Relaxed structures: P3121 Te(10-10) on P63/mmc MoSe2(0001)

4 cells of Te(10-10) on 11 of MoSe2(0001), with [1-210] along [5-4-10]; the film is strained by +2.0% and −3.7% in the plane and +1.2% along its normal. The learned potential PET-MAD placed the film on the substrate, for up to three pairs of terminations. DFT then relaxed up to 6 Å on each side of the interface, with the rest of the substrate held and the rest of the film rigid, and the same atoms of each slab alone.

The interface (Mo44Se88Te72), relaxed in r2SCAN+rVV10:
204
Lattice="-1.655 8.5995 0 -11.5849 -2.8665 0 0 0 61.44" pbc="T T F"
Se -9.925 -1.911 6.685
Se -11.58 0.955 6.685
Se -8.27 0.955 6.685
Se -4.96 0.955 6.685
Se -1.65 0.955 6.685
Se -9.925 3.822 6.685
Se -6.615 3.822 6.685
Se -3.305 3.822 6.685
Se -8.27 6.688 6.685
Se -4.96 6.688 6.685
Se -1.65 6.688 6.685
Mo -11.582 -0.956 8.34
Mo -8.272 -0.956 8.34
Mo -4.962 -0.956 8.34
Mo -9.927 1.91 8.34
Mo -6.617 1.91 8.34
Mo -3.307 1.91 8.34
Mo -11.582 4.777 8.34
Mo -8.272 4.777 8.34
Mo -4.962 4.777 8.34
Mo -1.652 4.777 8.34
Mo -3.307 7.643 8.34
Se -9.928 -1.912 9.989
Se -11.582 0.954 9.989
Se -8.273 0.954 9.989
Se -4.963 0.954 9.989
Se -1.653 0.954 9.989
Se -9.928 3.821 9.989
Se -6.617 3.821 9.989
Se -3.308 3.821 9.989
Se -8.273 6.687 9.989
Se -4.963 6.687 9.989
Se -1.653 6.687 9.989
Se -11.585 -0.955 13.273
Se -8.275 -0.956 13.273
Se -4.965 -0.955 13.273
Se -9.93 1.911 13.273
Se -6.62 1.911 13.273
Se -3.31 1.911 13.273
Se -11.585 4.777 13.273
Se -8.275 4.778 13.273
Se -4.965 4.777 13.273
Se -1.655 4.777 13.273
Se -3.31 7.644 13.273
Mo -9.93 -1.911 14.933
Mo -11.585 0.956 14.933
Mo -8.275 0.956 14.933
Mo -4.965 0.956 14.933
Mo -1.655 0.956 14.933
Mo -9.93 3.822 14.933
Mo -6.62 3.822 14.933
Mo -3.31 3.822 14.933
Mo -8.275 6.689 14.933
Mo -4.965 6.689 14.933
Mo -1.655 6.689 14.933
Se -11.585 -0.955 16.592
Se -8.275 -0.956 16.592
Se -4.965 -0.955 16.592
Se -9.93 1.911 16.592
Se -6.62 1.911 16.592
Se -3.31 1.911 16.592
Se -11.585 4.777 16.592
Se -8.275 4.778 16.592
Se -4.965 4.777 16.592
Se -1.655 4.777 16.592
Se -3.31 7.644 16.592
Se -9.93 -1.911 19.836
Se -11.585 0.956 19.836
Se -8.275 0.956 19.836
Se -4.965 0.956 19.836
Se -1.655 0.956 19.836
Se -9.93 3.822 19.836
Se -6.62 3.822 19.836
Se -3.31 3.822 19.836
Se -8.275 6.689 19.836
Se -4.965 6.689 19.836
Se -1.655 6.689 19.836
Mo -11.585 -0.955 21.496
Mo -8.275 -0.956 21.496
Mo -4.965 -0.955 21.496
Mo -9.93 1.911 21.496
Mo -6.62 1.911 21.496
Mo -3.31 1.911 21.496
Mo -11.585 4.777 21.496
Mo -8.275 4.778 21.496
Mo -4.965 4.777 21.496
Mo -1.655 4.777 21.496
Mo -3.31 7.644 21.496
Se -9.93 -1.911 23.155
Se -11.585 0.956 23.155
Se -8.275 0.956 23.155
Se -4.965 0.956 23.155
Se -1.655 0.956 23.155
Se -9.93 3.822 23.155
Se -6.62 3.822 23.155
Se -3.31 3.822 23.155
Se -8.275 6.689 23.155
Se -4.965 6.689 23.155
Se -1.655 6.689 23.155
Se -8.284 -0.951 26.434
Se -4.981 -0.955 26.425
Se -11.588 -0.947 26.419
Se -9.94 1.917 26.429
Se -6.637 1.908 26.427
Se -3.324 1.911 26.41
Se -11.597 4.786 26.417
Se -8.288 4.782 26.429
Se -4.986 4.78 26.42
Se -1.662 4.777 26.412
Se -3.329 7.641 26.412
Mo -9.944 -1.907 28.084
Mo -11.6 0.961 28.084
Mo -8.289 0.96 28.092
Mo -4.977 0.955 28.08
Mo -1.66 0.955 28.062
Mo -9.949 3.832 28.082
Mo -6.636 3.817 28.082
Mo -3.321 3.827 28.066
Mo -8.284 6.691 28.089
Mo -4.982 6.691 28.082
Mo -1.672 6.686 28.065
Se -11.602 -0.953 29.742
Se -8.285 -0.957 29.746
Se -9.949 1.927 29.738
Se -6.628 1.91 29.75
Se -3.305 1.916 29.701
Se -11.618 4.777 29.726
Se -8.287 4.778 29.746
Se -4.977 4.77 29.727
Se -1.674 4.784 29.737
Se -3.319 7.648 29.728
Se -4.972 -0.951 29.751
Te -10.101 4.721 33.02
Te -4.333 6.193 32.995
Te -9.309 0.369 33.094
Te -3.574 1.84 33.106
Te -7.675 2.464 34.009
Te -1.885 3.904 33.995
Te -8.465 6.786 33.994
Te -2.687 8.242 33.983
Te -11.96 4.055 35.014
Te -6.146 5.472 35.014
Te -11.168 -0.255 35.099
Te -5.38 1.166 35.14
Te -8.697 -2.025 36.948
Te -2.903 -0.593 36.947
Te -9.525 2.277 36.95
Te -3.729 3.706 36.957
Te -7.064 0.077 37.953
Te -1.272 1.51 37.953
Te -7.892 4.377 37.953
Te -2.099 5.81 37.953
Te -11.393 1.681 39.019
Te -5.6 3.114 39.019
Te -12.22 5.981 39.019
Te -6.428 7.414 39.019
Te -9.062 0.058 40.873
Te -3.269 1.491 40.873
Te -9.889 4.358 40.873
Te -4.097 5.791 40.873
Te -7.478 2.227 41.867
Te -1.686 3.66 41.867
Te -8.306 6.527 41.867
Te -2.513 7.96 41.867
Te -10.979 -0.469 42.933
Te -5.186 0.964 42.933
Te -11.806 3.831 42.933
Te -6.014 5.264 42.933
Te -8.648 -2.092 44.787
Te -2.856 -0.659 44.787
Te -9.476 2.208 44.787
Te -3.683 3.641 44.787
Te -7.064 0.077 45.781
Te -1.272 1.51 45.781
Te -7.892 4.377 45.781
Te -2.099 5.81 45.781
Te -11.393 1.681 46.847
Te -5.6 3.114 46.847
Te -12.22 5.981 46.847
Te -6.428 7.414 46.847
Te -9.062 0.058 48.701
Te -3.269 1.491 48.701
Te -9.889 4.358 48.701
Te -4.097 5.791 48.701
Te -7.478 2.227 49.695
Te -1.686 3.66 49.695
Te -8.306 6.527 49.695
Te -2.513 7.96 49.695
Te -10.949 -0.537 50.727
Te -5.156 0.896 50.727
Te -11.776 3.763 50.727
Te -5.984 5.196 50.727
Te -9.265 1.975 52.675
Te -3.473 3.409 52.675
Te -10.093 6.275 52.675
Te -4.3 7.708 52.675
Te -6.828 -0.227 53.802
Te -1.035 1.206 53.802
Te -7.655 4.073 53.802
Te -1.863 5.506 53.802
Te -11.123 1.375 54.703
Te -5.33 2.808 54.703
Te -11.95 5.674 54.703
Te -6.158 7.108 54.703

The strained slab of P3121 Te(10-10) alone (Te72), relaxed in r2SCAN+rVV10:
72
Lattice="-1.655 8.5995 0 -11.5849 -2.8665 0 0 0 35.84" pbc="T T F"
Te -9.304 0.397 7.091
Te -3.511 1.831 7.092
Te -10.132 4.696 7.09
Te -4.339 6.131 7.091
Te -7.666 2.461 8.049
Te -1.871 3.895 8.049
Te -2.7 8.194 8.049
Te -8.494 6.76 8.05
Te -11.137 -0.273 9.102
Te -5.346 1.16 9.101
Te -11.964 4.027 9.101
Te -6.174 5.462 9.101
Te -8.655 -2.07 11.026
Te -2.862 -0.636 11.026
Te -9.483 2.231 11.026
Te -3.69 3.664 11.025
Te -7.005 0.01 12.034
Te -1.212 1.444 12.034
Te -7.832 4.31 12.034
Te -2.04 5.743 12.034
Te -11.333 1.614 13.101
Te -5.54 3.048 13.101
Te -12.16 5.914 13.101
Te -6.368 7.347 13.101
Te -9.002 -0.009 14.954
Te -3.21 1.425 14.954
Te -9.83 4.291 14.954
Te -4.037 5.724 14.954
Te -7.418 2.16 15.948
Te -1.626 3.593 15.948
Te -8.246 6.46 15.948
Te -2.453 7.893 15.948
Te -10.919 -0.536 17.015
Te -5.127 0.898 17.015
Te -11.747 3.764 17.015
Te -5.954 5.198 17.015
Te -9.416 2.141 18.868
Te -3.623 3.574 18.868
Te -10.243 6.441 18.868
Te -4.451 7.874 18.868
Te -7.005 0.01 19.862
Te -1.212 1.444 19.862
Te -7.832 4.31 19.862
Te -2.04 5.743 19.862
Te -11.333 1.614 20.928
Te -5.54 3.048 20.928
Te -12.16 5.914 20.928
Te -6.368 7.347 20.928
Te -9.002 -0.009 22.782
Te -3.21 1.425 22.782
Te -9.83 4.291 22.782
Te -4.037 5.724 22.782
Te -7.418 2.16 23.776
Te -1.626 3.593 23.776
Te -8.246 6.46 23.776
Te -2.453 7.893 23.776
Te -10.889 -0.604 24.808
Te -5.097 0.829 24.808
Te -11.717 3.696 24.808
Te -5.924 5.129 24.808
Te -9.205 1.909 26.756
Te -3.413 3.342 26.756
Te -10.033 6.208 26.756
Te -4.24 7.641 26.756
Te -6.768 -0.293 27.884
Te -0.976 1.14 27.884
Te -7.595 4.006 27.884
Te -1.803 5.44 27.884
Te -11.063 1.308 28.785
Te -5.271 2.741 28.785
Te -11.891 5.608 28.785
Te -6.098 7.041 28.785
